Relaxed surfaces of CsAs3Si21 (P-31m)

Miller indices refer to the conventional cell with roughly a = 6.7 Å, c = 29.6 Å. A slab's termination, or an adsorbate's site, needn't be the most stable one. Unless it was free, the lattice is the bulk crystal's, which may come from another functional.

A (21-32) slab (30 As, 10 Cs and 210 Si atoms), relaxed in r2SCAN with the first 94 atoms held:
250
Lattice="17.5719 0 0 5.0205 29.4339 0 0 0 27.0557" pbc="T T F"
Si 5.021 6.884 11.521
Si 12.551 16.418 11.562
Si 20.082 25.922 11.608
Cs 1.255 0.535 11.736
Si 14.643 10.87 11.658
Si 4.602 20.41 11.698
Si 2.929 10.095 11.774
Si 10.46 19.634 11.814
Si 5.021 4.568 11.866
Si 12.551 14.087 11.91
As 10.878 3.593 12.009
Si 18.409 13.307 12.027
Si 20.082 23.611 11.953
Si 2.93 7.761 12.122
Si 8.369 22.85 12.068
Si 8.786 7.001 12.236
Si 10.459 17.304 12.162
As 17.988 27.018 12.175
Si 16.317 16.525 12.279
Si 6.276 26.029 12.325
Si 18.409 10.977 12.375
Si 8.368 20.517 12.415
Si 6.694 10.202 12.49
Si 14.225 19.741 12.531
Si 8.786 4.69 12.581
Si 16.317 14.194 12.627
As 14.646 3.701 12.731
Si 4.602 13.414 12.743
Si 6.276 23.718 12.67
Si 6.693 7.868 12.838
Si 12.131 22.957 12.784
Si 14.225 17.411 12.879
As 21.755 27.126 12.897
Si 12.551 7.108 12.953
Si 20.082 16.632 12.995
Si 10.041 26.15 13.039
Si 4.602 11.084 13.092
Si 12.133 20.624 13.132
Cs 8.786 0.749 13.17
Si 10.459 10.309 13.207
Si 17.99 19.848 13.248
Si 12.551 4.797 13.298
Si 2.51 14.301 13.344
As 0.834 3.808 13.447
Si 10.041 23.834 13.385
Si 8.368 13.521 13.46
Si 15.899 23.064 13.498
Si 10.459 7.976 13.557
Si 17.99 17.518 13.596
As 7.952 27.232 13.609
Si 16.317 7.205 13.671
Si 6.276 16.739 13.712
Si 8.367 11.191 13.808
Si 15.898 20.731 13.848
Si 13.806 26.243 13.758
Cs 12.551 0.856 13.886
Si 14.225 10.416 13.924
Si 16.317 4.889 14.017
Si 4.184 19.955 13.964
Si 6.276 14.408 14.06
Si 13.806 23.932 14.103
As 4.603 3.914 14.159
Si 12.133 13.628 14.177
Si 19.665 23.171 14.218
Si 14.227 8.082 14.272
Si 4.184 17.625 14.312
As 11.712 27.339 14.325
Si 2.51 7.322 14.386
Si 10.041 16.846 14.429
Si 12.133 11.298 14.525
Si 17.572 26.35 14.475
Si 17.99 10.523 14.64
Si 19.664 20.838 14.566
Si 2.51 5.011 14.731
Si 7.949 20.062 14.681
Si 10.041 14.515 14.777
Si 17.572 24.039 14.82
As 8.37 4.022 14.881
Si 15.898 13.736 14.893
Si 5.856 23.278 14.934
Si 17.989 8.189 14.988
Si 7.949 17.732 15.029
As 15.479 27.447 15.047
Si 6.276 7.429 15.103
Si 13.806 16.953 15.146
Si 15.898 11.405 15.242
Si 21.337 26.471 15.189
Cs 2.51 1.07 15.32
Si 5.857 20.945 15.282
Si 6.276 5.118 15.448
Si 4.184 10.63 15.358
Si 11.715 20.169 15.398
Si 13.806 14.622 15.494
Si 21.337 24.155 15.535
Si 9.498 18.779 7.903
Cs 14.698 28.524 8.093
Si 7.843 3.726 8.218
As 9.916 2.837 8.449
Si 3.743 5.567 8.457
Si 5.557 9.406 8.513
Si 16.987 10.129 8.549
Si 11.256 14.961 8.494
Cs 5.289 1.083 8.803
Si 1.624 9.411 8.754
Si 4.963 22.532 8.807
Si 2.173 7.186 8.945
Si 14.931 13.354 8.878
As 17.279 26.182 8.893
Si 17.048 12.39 9.037
Si 9.809 16.694 9.003
Si 7.223 22.01 8.991
As 13.428 3.198 9.148
Si 11.343 6.461 9.088
Si 7.736 19.805 9.064
Si 18.738 24.451 9.095
Si 12.961 16.518 9.219
Si 8.924 25.711 9.237
Cs 14.977 0.083 9.296
Si 7.493 5.815 9.286
Si 5.456 7.08 9.267
Si 15.129 15.615 9.272
Si 16.791 19.356 9.286
As 20.646 25.903 9.261
Si 3.597 10.369 9.451
Si 3.416 12.689 9.533
Si 12.982 18.857 9.476
Si 10.883 19.9 9.472
Si 5.118 24.705 9.498
Si 14.686 22.476 9.63
Si 11.395 4.2 9.695
Si 18.892 13.657 9.706
Si 10.907 22.234 9.707
As 17.162 3.298 9.813
Si 18.798 15.978 9.805
Si 5.131 16.261 9.777
Si 8.899 23.384 9.788
Si 9.311 7.227 9.947
Si 9.111 9.557 10.037
Si 16.773 17.092 9.998
Si 12.543 25.77 9.967
As 6.683 26.437 9.999
Si 6.99 10.463 10.101
Si 7.052 12.803 10.195
Si 14.782 20.165 10.234
As 3.331 3.84 10.287
Si 15.081 4.214 10.417
Si 10.915 13.332 10.415
Si 14.949 6.541 10.518
Si 12.919 9.826 10.516
Si 5.08 13.987 10.458
Si 12.717 23.431 10.5
Si 12.839 7.493 10.562
Si 20.429 19.356 10.616
Si 3.09 17.029 10.683
Si 18.362 22.689 10.672
Si 10.888 10.893 10.797
Si 18.314 20.281 10.846
As 10.47 26.786 10.788
Si 18.713 6.739 10.928
Si 16.751 10.07 10.949
Si 8.667 16.268 10.941
As 7.148 3.91 10.968
Si 16.277 25.72 10.976
Si 1.124 4.432 11.147
Si 6.682 19.443 11.112
Si 8.803 13.946 11.201
Si 16.187 23.386 11.204
Si 14.64 13.217 11.258
Si 4.624 22.794 11.255
Si 16.687 7.754 11.411
Si 6.558 17.127 11.427
As 14.184 26.835 11.448
As 12.174 4.205 15.608
Si 19.8 13.913 15.628
Si 9.671 23.285 15.645
Si 4.162 8.245 15.801
Si 11.718 17.822 15.798
Si 10.171 7.654 15.852
Si 2.104 11.596 15.944
Si 17.555 17.094 15.855
Si 7.662 26.608 15.908
Si 10.081 5.319 16.079
Si 17.691 14.771 16.115
Si 9.607 20.97 16.106
Si 7.645 24.301 16.128
As 19.21 27.13 16.088
Si 8.044 10.758 16.21
As 15.888 4.253 16.268
Si 15.47 20.147 16.259
Si 7.996 8.351 16.384
Si 5.929 11.684 16.439
Si 5.696 14.01 16.373
Si 13.439 21.214 16.54
Si 13.519 23.547 16.494
Si 11.409 24.499 16.538
Si 13.641 7.608 16.556
Si 3.706 17.052 16.598
Si 15.443 17.708 16.641
Si 11.276 26.826 16.639
Si 11.576 10.875 16.822
As 5.455 27.2 16.769
Si 19.306 18.236 16.86
Si 19.368 20.577 16.955
Si 17.247 21.483 17.019
As 2.103 4.602 17.057
Si 13.815 5.269 17.089
Si 9.585 13.947 17.057
Si 17.047 23.813 17.109
As 9.196 27.741 17.243
Si 17.459 7.656 17.268
Si 15.451 8.806 17.349
Si 3.654 14.779 17.279
Si 7.559 15.062 17.25
Si 7.466 17.382 17.35
Si 11.672 8.564 17.426
Si 14.963 26.839 17.361
Si 5.37 18.35 17.523
Si 3.668 6.335 17.558
Si 15.474 11.14 17.584
Si 13.376 12.183 17.58
Si 5.189 20.671 17.605
Cs 6.36 1.522 17.76
As 5.711 5.137 17.795
Si 17.434 5.329 17.819
Si 9.567 11.683 17.77
Si 13.397 14.522 17.837
Si 11.229 15.425 17.784
Si 20.902 23.959 17.788
Si 18.865 25.225 17.77
As 12.93 27.841 17.908
Si 7.62 6.588 17.961
Si 18.622 11.235 17.992
Si 9.309 18.65 18.019
Si 15.014 24.578 17.968
Si 1.563 9.03 18.065
Si 16.549 14.346 18.052
Si 6.613 23.854 18.111
As 9.078 4.858 18.163
Si 3.823 8.508 18.249
Si 11.427 17.685 18.177
Cs 16.049 0.523 18.253
Si 7.162 21.629 18.302
Si 9.371 20.911 18.506
Si 20.801 21.634 18.542
Si 15.102 16.078 18.562
Si 5.043 25.473 18.599
As 16.442 28.202 18.607
Si 18.515 27.314 18.838
Cs 11.66 2.515 18.963
Si 16.86 12.261 19.153

A (3-1-23) slab (30 As, 10 Cs and 210 Si atoms), relaxed in r2SCAN with the first 83 atoms held:
250
Lattice="17.5719 0 0 1.2551 29.8326 0 0 0 26.6075" pbc="T T F"
Si 5.021 23.583 11.729
As 2.094 0.852 11.837
Si 0.418 7.478 11.834
Si 8.368 10.7 11.813
Si 16.317 13.928 11.794
Si 6.694 17.154 11.774
Si 14.645 20.379 11.755
Si 10.041 4.258 11.855
Si 0.836 17.919 11.945
Si 8.786 21.13 11.922
As 16.735 24.544 11.947
Cs 1.255 27.615 11.889
Si 4.183 5.017 12.027
Si 12.133 8.243 12.005
Si 2.51 11.469 11.985
Si 10.459 14.696 11.966
Si 13.806 1.828 12.053
Si 8.786 23.41 12.433
As 5.854 0.693 12.543
Si 4.184 7.319 12.541
Si 12.133 10.542 12.52
Si 2.51 13.769 12.501
Si 10.46 16.996 12.481
Si 18.407 20.221 12.462
Si 13.806 4.108 12.564
Si 12.551 20.972 12.629
Si 7.951 4.859 12.732
Si 15.898 8.084 12.713
Si 6.276 11.311 12.693
Si 14.225 14.538 12.673
Si 4.602 17.761 12.652
As 2.932 24.387 12.65
Si 17.572 1.67 12.76
Si 12.551 23.252 13.14
As 9.623 0.536 13.246
Si 7.95 7.161 13.248
Si 15.898 10.384 13.228
Si 6.276 13.611 13.208
Si 14.225 16.837 13.188
Si 4.602 20.063 13.166
Si 17.572 3.95 13.271
Si 16.317 20.822 13.338
Cs 8.786 27.298 13.304
Si 11.713 4.701 13.438
Si 2.092 7.926 13.419
Si 10.041 11.152 13.4
Si 17.99 14.38 13.38
Si 8.368 17.602 13.36
As 6.692 24.228 13.356
Si 3.765 1.497 13.464
Si 2.092 10.225 13.934
Si 10.041 13.452 13.915
Si 17.99 16.679 13.895
Si 8.369 19.904 13.876
Si 16.317 23.108 13.85
As 13.391 0.376 13.958
Si 3.765 3.782 13.976
Si 11.714 7.003 13.955
Si 2.51 20.655 14.043
Cs 12.551 27.139 14.011
Si 15.48 4.542 14.148
Si 5.857 7.768 14.127
Si 13.806 10.994 14.107
Si 4.184 14.221 14.087
Si 12.133 17.444 14.067
As 10.459 24.069 14.069
Si 7.531 1.353 14.175
Si 5.857 10.067 14.642
Si 13.806 13.294 14.622
Si 4.184 16.52 14.602
Si 12.131 19.746 14.583
Si 2.51 22.935 14.554
As 17.15 0.218 14.664
Si 7.531 3.633 14.686
Si 15.48 6.844 14.663
Si 9.623 7.609 14.834
Si 17.572 10.836 14.814
Si 7.949 14.063 14.794
Si 15.898 17.285 14.773
Si 6.276 20.496 14.75
As 14.228 23.911 14.772
Si 11.296 1.195 14.882
Si 1.675 4.384 14.853
Cs 3.389 28.699 7.879
Si 3.646 23.092 8.182
As 17.06 23.416 8.171
As 0.542 1.946 8.324
Si 17.961 18.765 8.309
Si 13.007 20.319 8.328
Si 16.387 7.495 8.377
Si 8.579 21.617 8.381
Si 8.399 4.376 8.451
Si 10.052 15.377 8.522
Si 13.554 2.508 8.59
Si 2.088 12.16 8.56
Si 3.886 5.706 8.666
Cs 13.853 27.215 8.834
Si 10.906 11.204 8.927
As 4.473 1.544 9.001
Si 11.874 9.122 9.035
Si 14.426 14.046 9.029
Si 4.814 17.274 8.997
Si 2.859 18.756 9.024
Si 17.174 21.037 9.012
As 1.629 24.523 8.951
Si 14.34 9.054 9.114
Si 6.518 10.777 9.068
Si 4.573 12.327 9.063
Si 12.514 15.606 9.077
Si 11.031 21.742 9.106
Cs 8.007 28.517 9.096
Si 6.355 5.806 9.176
Si 16.077 2.818 9.299
Si 2.889 7.652 9.348
Si 1.174 14.129 9.295
Si 9.156 17.33 9.315
Si 12.573 4.426 9.443
Si 7.654 23.446 9.4
Si 11.37 24.128 9.394
As 8.298 2.037 9.521
As 5.416 24.428 9.516
Si 6.628 8.281 9.648
Si 4.942 14.763 9.612
Si 12.944 18.014 9.568
Si 3.366 21.072 9.599
Si 14.878 21.268 9.644
Si 16.28 5.225 9.67
Si 0.664 8.517 9.733
Si 14.561 11.504 9.659
Si 16.578 15.104 9.743
Si 6.963 18.265 9.719
Si 10.334 5.279 9.754
Si 8.671 11.789 9.758
Si 2.353 2.29 9.874
Si 8.855 14.173 10.243
Si 16.85 17.533 10.166
Si 7.232 20.659 10.199
Si 15.349 23.509 10.201
Si 10.532 7.635 10.296
Si 0.917 10.903 10.259
As 12.225 1.172 10.373
Si 2.578 4.592 10.363
As 9.247 24.836 10.517
Si 6.077 2.233 10.598
Si 4.551 8.671 10.626
Si 12.446 11.851 10.582
Si 2.851 15.107 10.584
Si 10.847 18.321 10.582
Si 1.266 21.435 10.6
Si 14.202 5.534 10.676
Si 2.951 17.41 11.04
As 15.897 1.172 11.106
Si 14.208 7.822 11.143
Si 4.632 10.986 11.086
Si 12.589 14.178 11.061
Si 10.858 20.584 11.097
Si 1.253 23.673 11.119
As 13.103 24.543 11.11
Si 6.24 4.511 11.169
Si 8.411 8.405 11.224
Si 16.365 11.634 11.206
Si 6.728 14.861 11.193
Si 14.696 18.076 11.188
Si 5.088 21.27 11.193
Si 10.028 2.015 11.288
Si 0.448 5.215 11.278
Si 15.874 19.547 15.324
Si 6.311 22.738 15.303
Si 11.228 3.504 15.415
Si 1.614 6.687 15.418
Si 9.59 9.903 15.417
Si 17.523 13.129 15.401
Si 7.9 16.359 15.38
Si 10.077 20.266 15.441
As 3.202 0.17 15.525
Si 15.06 1.065 15.502
Si 5.455 4.18 15.51
Si 11.684 13.778 15.523
Si 2.109 16.94 15.459
As 17.992 23.599 15.495
Si 13.364 7.354 15.569
Si 3.725 10.586 15.55
Si 2.118 19.225 15.93
Si 15.056 3.312 16
Si 5.485 6.444 16.027
Si 13.465 9.657 16.025
Si 3.864 12.917 16.028
Si 11.763 16.088 15.977
Si 10.241 22.548 16.034
As 8.331 29.766 16.083
Si 13.74 20.16 16.237
As 4.1 23.577 16.237
Si 15.398 13.86 16.349
Si 5.782 17.13 16.315
Si 1.009 1.228 16.41
Si 9.086 4.108 16.408
Si 17.036 7.231 16.444
Si 7.46 10.59 16.365
Cs 1.955 26.941 16.598
Si 13.935 22.465 16.735
Si 9.355 6.499 16.89
Si 17.31 9.659 16.864
Si 7.645 12.976 16.852
Si 15.664 16.25 16.877
Si 9.687 16.503 16.945
Si 5.989 19.485 16.857
Si 17.615 19.533 16.935
Si 1.421 3.484 16.954
Si 12.959 3.688 17.003
Si 3.381 6.763 17.019
Si 11.375 10.001 17
Si 1.75 13.267 16.952
As 10.916 0.326 17.083
As 8.02 22.738 17.092
Si 4.944 0.609 17.225
Si 8.673 1.301 17.208
Si 13.428 17.14 17.228
Si 3.747 20.327 17.164
Si 7.167 7.435 17.303
Si 15.142 10.634 17.315
Si 17.817 21.953 17.3
Si 9.952 18.969 17.428
Cs 6.82 26.37 17.367
Si 5.313 2.994 17.492
Si 3.809 9.168 17.542
Si 11.741 12.439 17.549
Si 9.794 13.987 17.542
Si 1.95 15.723 17.486
Si 16.704 3.734 17.599
Si 13.47 6.003 17.586
Si 11.515 7.484 17.597
Si 1.888 10.72 17.571
Si 4.436 15.653 17.586
As 11.846 23.256 17.606
As 14.705 0.242 17.68
Si 5.409 13.576 17.672
Si 12.416 19.068 17.976
Si 2.768 22.247 18.017
Si 3.341 4.434 18.146
Si 6.271 9.389 18.097
Si 14.23 12.604 18.051
Si 7.764 3.138 18.234
Si 7.904 20.402 18.186
Si 15.932 6.004 18.309
Si 17.493 17.23 18.297
As 15.771 22.861 18.278
Cs 14.103 26.099 18.292
As 16.84 1.362 18.449
Si 12.68 1.671 18.423
Cs 15.408 19.699 20.108

A (3-1-23) slab (30 As, 10 Cs and 210 Si atoms), relaxed in r2SCAN with the first 86 atoms held:
250
Lattice="17.5719 0 0 1.2551 29.8326 0 0 0 26.6011" pbc="T T F"
Si 6.276 2.145 11.343
Si 10.878 20.538 11.749
Si 1.255 23.727 11.722
As 15.899 1.011 11.828
Si 14.225 7.636 11.831
Si 4.602 10.859 11.81
Si 12.551 14.086 11.79
Si 2.928 17.312 11.771
Si 6.276 4.425 11.854
Si 14.644 18.077 11.942
Si 5.021 21.298 11.921
As 12.967 24.704 11.939
Cs 15.062 27.773 11.886
Si 10.041 1.972 12.047
Si 0.417 5.176 12.021
Si 8.367 8.401 12.002
Si 16.317 11.628 11.982
Si 6.694 14.855 11.963
Si 5.021 23.583 12.433
As 2.094 0.852 12.541
Si 0.418 7.478 12.538
Si 8.368 10.7 12.517
Si 16.317 13.928 12.498
Si 6.694 17.154 12.478
Si 14.645 20.379 12.459
Si 10.041 4.258 12.559
Si 0.836 17.919 12.649
Si 8.786 21.13 12.626
Cs 1.255 27.615 12.593
Si 4.183 5.017 12.731
Si 12.133 8.243 12.709
Si 2.51 11.469 12.689
Si 10.459 14.696 12.67
As 16.735 24.544 12.651
Si 13.806 1.828 12.757
Si 8.786 23.41 13.137
As 5.854 0.693 13.247
Si 4.184 7.319 13.245
Si 12.133 10.542 13.224
Si 2.51 13.769 13.205
Si 10.46 16.996 13.185
Si 18.407 20.221 13.165
Si 13.806 4.108 13.268
Si 12.551 20.972 13.333
Si 7.951 4.859 13.436
Si 15.898 8.084 13.416
Si 6.276 11.311 13.396
Si 14.225 14.538 13.377
Si 4.602 17.761 13.356
As 2.932 24.387 13.354
Si 17.572 1.67 13.464
Si 12.551 23.252 13.844
As 9.623 0.536 13.95
Si 15.898 10.384 13.931
Si 6.276 13.611 13.912
Si 14.225 16.837 13.892
Si 4.602 20.063 13.87
Si 17.572 3.95 13.975
Si 7.95 7.161 13.952
Si 16.317 20.822 14.042
Cs 8.786 27.298 14.008
Si 11.713 4.701 14.142
Si 2.092 7.926 14.123
Si 10.041 11.152 14.104
Si 17.99 14.38 14.084
Si 8.368 17.602 14.064
As 6.692 24.228 14.06
Si 3.765 1.497 14.168
Si 2.092 10.225 14.638
Si 10.041 13.452 14.619
Si 17.99 16.679 14.599
Si 8.369 19.904 14.58
Si 16.317 23.108 14.554
As 13.391 0.376 14.662
Si 3.765 3.782 14.68
Si 11.714 7.003 14.659
Si 2.51 20.655 14.747
Cs 12.551 27.139 14.715
Si 5.857 7.768 14.83
Si 13.806 10.994 14.811
Si 4.184 14.221 14.791
Si 12.133 17.444 14.771
As 10.459 24.069 14.773
Si 7.531 1.353 14.879
Si 15.48 4.542 14.852
Si 2.51 22.935 15.258
Cs 16.793 3.363 6.148
Cs 9.845 23.544 6.633
Si 17.447 23.237 8.191
As 13.296 23.533 8.2
Si 12.639 7.647 8.317
Si 14.192 18.907 8.303
Si 9.264 20.417 8.252
As 14.339 1.961 8.385
Si 4.805 21.75 8.365
Si 4.626 4.54 8.532
Si 6.283 15.532 8.514
Si 9.802 2.652 8.573
Si 17.678 5.882 8.643
Si 15.889 12.316 8.555
Si 7.146 11.365 8.918
As 15.428 24.674 8.924
As 0.716 1.627 9.045
Si 8.121 9.286 9.033
Si 10.656 14.197 9.022
Si 1.04 17.434 8.994
Si 16.654 18.91 9.019
Si 13.412 21.165 9.027
Si 10.587 9.198 9.106
Si 2.766 10.946 9.058
Si 0.809 12.482 9.057
Si 8.748 15.761 9.071
Si 7.261 21.84 9.112
Si 2.576 5.984 9.192
Si 12.319 2.976 9.297
Si 14.976 14.283 9.291
Si 5.386 17.484 9.313
Cs 4.482 28.599 9.285
Si 8.823 4.559 9.441
Si 16.687 7.821 9.365
Si 3.898 23.583 9.404
Si 7.57 24.222 9.433
As 4.543 2.21 9.549
As 1.659 24.576 9.515
Si 1.175 14.917 9.61
Si 9.177 18.176 9.556
Si 17.168 21.22 9.599
Si 11.112 21.402 9.636
Si 12.519 5.391 9.656
Si 2.869 8.445 9.661
Si 14.454 8.673 9.726
Si 10.795 11.649 9.658
Si 12.808 15.26 9.74
Si 3.194 18.424 9.718
Si 6.593 5.437 9.76
Si 4.913 11.948 9.754
Si 16.167 2.423 9.872
Si 5.089 14.333 10.241
Si 13.083 17.685 10.163
Si 3.466 20.819 10.2
Si 11.541 23.656 10.224
Si 6.773 7.796 10.286
Si 14.723 11.059 10.257
As 8.461 1.332 10.368
Si 16.383 4.739 10.369
As 5.469 24.993 10.523
Si 2.316 2.403 10.602
Si 0.787 8.838 10.631
Si 8.682 12.007 10.578
Si 16.654 15.261 10.579
Si 7.081 18.47 10.581
Si 15.074 21.59 10.604
Si 10.442 5.683 10.673
Si 16.758 17.561 11.038
As 12.138 1.324 11.106
Si 10.442 7.974 11.139
Si 0.865 11.147 11.084
Si 8.825 14.334 11.057
Si 7.084 20.723 11.111
Si 15.063 23.835 11.101
As 9.337 24.717 11.09
Si 2.476 4.677 11.175
Si 4.657 8.562 11.226
Si 12.599 11.793 11.203
Si 2.961 15.019 11.19
Si 10.928 18.234 11.18
Si 1.319 21.417 11.191
Si 14.25 5.373 11.275
Si 12.108 19.707 15.326
Si 7.467 3.663 15.41
Si 15.43 6.846 15.421
Si 5.824 10.061 15.411
Si 13.759 13.287 15.398
Si 4.129 16.518 15.375
Si 6.31 20.403 15.426
As 17.021 0.363 15.511
Si 11.294 1.245 15.5
Si 1.702 4.357 15.491
Si 17.533 10.746 15.544
Si 7.921 13.933 15.517
Si 15.916 17.106 15.462
As 14.22 23.756 15.495
Si 9.6 7.518 15.564
Si 15.916 19.397 15.928
Si 11.284 3.49 15.997
Si 1.705 6.61 16.02
Si 9.703 9.819 16.022
Si 17.676 13.073 16.023
Si 7.999 16.242 15.97
Si 6.47 22.677 15.999
As 3.317 0.087 16.078
Si 9.975 20.341 16.232
As 17.896 23.748 16.233
Si 11.635 14.021 16.344
Si 2.013 17.284 16.315
Si 14.816 1.424 16.377
Si 5.319 4.261 16.401
Si 13.275 7.395 16.438
Si 3.697 10.747 16.361
Si 10.191 22.657 16.729
Si 3.873 13.132 16.847
Si 2.193 19.643 16.841
Si 5.592 6.656 16.883
Si 13.55 9.82 16.861
Si 15.563 13.431 16.943
Si 11.904 16.407 16.875
Si 5.917 16.635 16.94
Si 13.838 19.689 16.945
Si 15.246 3.678 16.965
Si 9.189 3.86 17.002
Si 17.18 6.904 17.046
Si 7.611 10.163 16.991
As 7.127 0.504 17.086
As 4.243 22.87 17.052
Si 1.216 0.858 17.168
Si 4.888 1.497 17.198
Si 9.671 17.259 17.236
Si 17.535 20.521 17.161
Si 3.4 7.596 17.288
Si 11.382 10.797 17.31
Si 14.039 22.104 17.304
Cs 5.559 26.314 17.316
Si 6.21 19.096 17.409
Si 1.525 3.24 17.489
Si 17.61 9.319 17.53
Si 7.977 12.598 17.544
Si 6.02 14.134 17.543
Si 15.771 15.882 17.495
Si 12.946 3.915 17.574
Si 9.704 6.17 17.582
Si 7.746 7.646 17.607
Si 15.701 10.883 17.579
Si 0.665 15.794 17.568
As 8.07 23.453 17.556
As 10.93 0.406 17.677
Si 1.64 13.715 17.683
Si 10.468 12.764 18.046
Si 8.68 19.198 17.958
Si 16.556 22.428 18.028
Si 2.503 9.548 18.087
Si 4.16 20.54 18.069
Si 3.98 3.33 18.236
As 12.018 23.119 18.216
Si 17.094 4.663 18.349
Si 12.166 6.173 18.298
Si 13.719 17.433 18.284
As 13.062 1.547 18.401
Si 8.911 1.843 18.41
Cs 16.513 1.536 19.968
Cs 9.565 21.717 20.453

A (20-21) slab (24 As, 8 Cs and 168 Si atoms), relaxed in r2SCAN with the first 84 atoms held:
200
Lattice="6.6416 0 0 3.3208 58.5054 0 0 0 29.1548" pbc="T T F"
Si 3.321 5.715 12.336
Si 6.642 24.628 12.278
Si 3.321 44.439 12.308
Si 1.109 6.49 12.412
As 4.426 25.623 12.379
Si 7.749 45.223 12.386
Si 1.107 8.838 12.644
Si 7.749 47.568 12.618
Si 5.535 9.618 12.721
Cs 6.642 28.593 12.669
Si 5.535 48.348 12.694
Si 5.536 50.696 12.925
Si 5.535 11.963 12.953
Si 3.321 12.747 13.031
As 2.216 31.562 12.966
Si 3.321 51.461 13.002
Si 6.642 32.558 13.061
Si 3.321 53.787 13.232
Si 3.321 15.092 13.262
Si 1.107 15.876 13.34
Si 6.642 34.883 13.291
As 7.747 54.782 13.327
Si 4.427 35.648 13.368
Si 1.107 18.221 13.571
Si 5.534 19.001 13.648
Si 4.428 37.996 13.599
Cs 3.321 57.751 13.623
Si 2.214 38.776 13.675
As 2.216 2.216 13.914
Si 5.533 21.349 13.88
Si 8.855 41.121 13.907
Si 6.642 3.211 14.015
Si 3.321 22.124 13.957
Si 6.642 41.905 13.985
Si 6.642 5.536 14.245
Si 3.321 24.454 14.187
Si 6.642 44.251 14.216
Si 4.427 6.302 14.319
As 7.752 25.435 14.284
Si 4.428 45.035 14.294
Si 4.428 47.379 14.525
Si 4.428 8.649 14.552
Si 2.214 9.429 14.63
Si 8.856 48.16 14.603
Si 8.856 50.507 14.836
Si 2.214 11.774 14.861
Si 6.642 12.558 14.939
As 5.531 31.374 14.871
Si 6.642 51.273 14.91
Si 3.321 32.355 14.968
Si 6.642 53.598 15.14
Si 6.642 14.904 15.17
Si 4.428 15.688 15.248
Si 3.321 34.685 15.198
As 4.426 54.593 15.241
Si 7.75 35.46 15.274
Si 4.428 18.033 15.479
Si 7.749 37.808 15.506
Cs 6.642 57.563 15.531
Si 2.214 18.813 15.556
Si 5.535 38.588 15.583
As 5.536 2.027 15.828
Si 2.215 21.161 15.787
Si 5.535 40.933 15.815
Si 3.321 3.022 15.923
Si 6.642 21.926 15.864
Si 3.321 41.717 15.892
Si 6.642 24.251 16.094
Si 3.321 44.062 16.124
Si 3.321 5.348 16.153
Si 1.106 6.113 16.23
As 4.426 25.247 16.189
Si 7.748 44.846 16.202
Si 7.748 47.191 16.433
Si 1.107 8.461 16.461
Si 5.535 9.241 16.537
Cs 6.642 28.216 16.485
Si 5.534 47.971 16.51
Si 5.533 50.319 16.742
Si 5.535 11.586 16.769
Si 3.321 12.37 16.846
As 2.216 31.186 16.776
Si 3.321 51.094 16.819
Si 6.642 32.181 16.877
Si 3.415 6.336 8.221
As 5.512 3.005 8.267
Si 1.207 9.39 8.557
Si 3.631 4.157 8.922
Si 5.679 12.472 8.872
Si 1.406 7.151 9.096
Si 6.737 35.431 9.175
Cs 9.936 58.193 9.209
Si 0.942 16.182 9.258
As 2.134 32.002 9.283
Si 5.846 10.208 9.405
Si 5.419 19.287 9.547
Si 4.55 38.509 9.548
Cs 3.332 28.543 9.575
Si 3.629 13.152 9.722
Si 3.221 22.368 9.808
Si 3 15.347 9.933
Si 6.936 33.247 9.879
Si 8.977 41.591 9.914
As 2.205 2.632 10.101
Si 4.742 36.256 10.056
Si 6.627 3.621 10.208
Si 7.419 18.31 10.213
Si 6.919 44.767 10.174
Si 6.615 5.928 10.44
Si 4.377 6.629 10.415
Si 2.548 39.324 10.39
Si 5.222 21.389 10.501
As 7.754 25.657 10.503
Si 8.603 48.404 10.516
Si 4.392 8.992 10.73
Si 2.154 9.729 10.727
Si 6.99 42.489 10.697
Si 6.474 51.512 10.845
Si 2.996 24.37 10.92
Si 4.808 45.463 10.879
Si 2.127 12.061 11.072
Si 6.563 12.926 11.054
As 5.481 31.778 11.063
Si 4.072 47.604 11.089
Si 3.269 32.754 11.165
Si 6.703 15.29 11.296
Si 3.277 35.066 11.392
Si 7.681 35.788 11.364
Si 4.503 16.149 11.47
Si 8.491 50.528 11.469
As 4.432 54.891 11.499
Si 4.48 18.501 11.598
Si 2.243 19.233 11.739
Si 7.699 38.144 11.689
Si 5.489 38.95 11.7
Si 2.265 21.613 11.892
Si 6.28 53.556 11.893
As 5.543 2.413 12.01
Si 5.499 41.292 11.996
Si 3.29 42.091 12.029
Si 3.309 3.377 12.114
Si 6.666 22.311 12.057
Si 3.333 53.432 17.041
Si 3.352 14.718 17.126
Si 6.617 34.498 17.098
As 7.74 54.396 17.145
Si 1.143 15.517 17.158
Si 0.362 3.253 17.262
Si 4.377 35.196 17.263
Si 4.398 37.576 17.415
Si 1.153 17.859 17.455
Si 5.584 18.665 17.466
Si 8.803 38.308 17.556
As 2.21 1.918 17.656
Si 4.792 6.281 17.686
Si 8.78 40.66 17.685
Si 5.602 21.021 17.791
Si 3.365 21.743 17.763
Si 6.58 41.519 17.858
Si 3.373 24.055 17.99
Si 2.57 9.205 18.066
As 7.802 25.031 18.092
Si 6.72 43.883 18.101
Si 4.515 44.748 18.082
Si 3.645 32.439 18.234
Si 6.809 5.297 18.309
Si 1.834 11.346 18.276
Si 4.488 47.08 18.428
Si 8.891 47.817 18.425
Si 6.293 14.32 18.458
Si 4.68 8.405 18.639
As 5.529 31.152 18.652
Si 8.061 35.42 18.654
Si 8.906 50.18 18.74
Si 6.668 50.881 18.715
Si 4.094 17.485 18.765
Si 5.864 38.499 18.942
Si 6.656 53.188 18.947
Si 6.364 12.042 18.981
Si 1.9 20.553 19.099
As 4.437 54.177 19.053
Si 4.306 15.218 19.24
Si 3.642 41.462 19.222
Si 6.347 23.562 19.276
Si 3.421 34.441 19.347
Si 3.012 43.657 19.432
Si 2.092 18.3 19.607
Cs 3.309 28.266 19.58
Si 7.864 37.522 19.608
Si 7.437 46.601 19.749
As 4.508 24.807 19.871
Si 5.699 40.627 19.897
Cs 6.668 57.122 19.946
Si 6.546 21.378 19.98
Si 5.235 49.658 20.059
Si 3.011 52.652 20.233
Si 7.604 44.337 20.283
Si 5.435 47.419 20.598
Si 3.227 50.473 20.933
As 7.771 53.804 20.888
